Relaxed surfaces of Fe (Fm-3m)

Miller indices refer to the conventional cell with roughly a = 3.7 Å. A slab's termination, or an adsorbate's site, needn't be the most stable one. Unless it was free, the lattice is the bulk crystal's, which may come from another functional.

A (111) slab with H added as an adsorbate (Fe16H, net moment 44.3 μB), relaxed in RPBE with the first 8 atoms held:
17
Lattice="5.2003 0 0 -2.6002 4.5036 0 0 0 20.509" pbc="T T F"
Fe 0 0 5.802
Fe 2.6 0 5.802
Fe -1.3 2.252 5.802
Fe 1.3 2.252 5.802
Fe 0 1.501 7.934
Fe 2.6 1.501 7.934
Fe -1.3 3.753 7.934
Fe 1.3 3.753 7.934
Fe 1.306 0.754 10.089
Fe 3.894 0.754 10.089
Fe 0 3.002 10.073
Fe 2.6 2.996 10.089
Fe 0 0 12.175
Fe -1.299 2.252 12.245
Fe 1.299 2.252 12.245
Fe 0 4.502 12.245
H 0 3.002 13.234

A (111) slab (Fe16, net moment 45.1 μB), relaxed in RPBE with the first 8 atoms held:
16
Lattice="5.2003 0 0 -2.6002 4.5036 0 0 0 20.509" pbc="T T F"
Fe 0 0 5.802
Fe 2.6 0 5.802
Fe -1.3 2.252 5.802
Fe 1.3 2.252 5.802
Fe 0 1.501 7.934
Fe 2.6 1.501 7.934
Fe -1.3 3.753 7.934
Fe 1.3 3.753 7.934
Fe 1.299 0.751 10.085
Fe 3.901 0.751 10.085
Fe 0 3.001 10.085
Fe 2.6 3.002 10.09
Fe 2.6 0 12.21
Fe 1.304 2.254 12.229
Fe 3.897 2.254 12.229
Fe 2.6 4.499 12.229
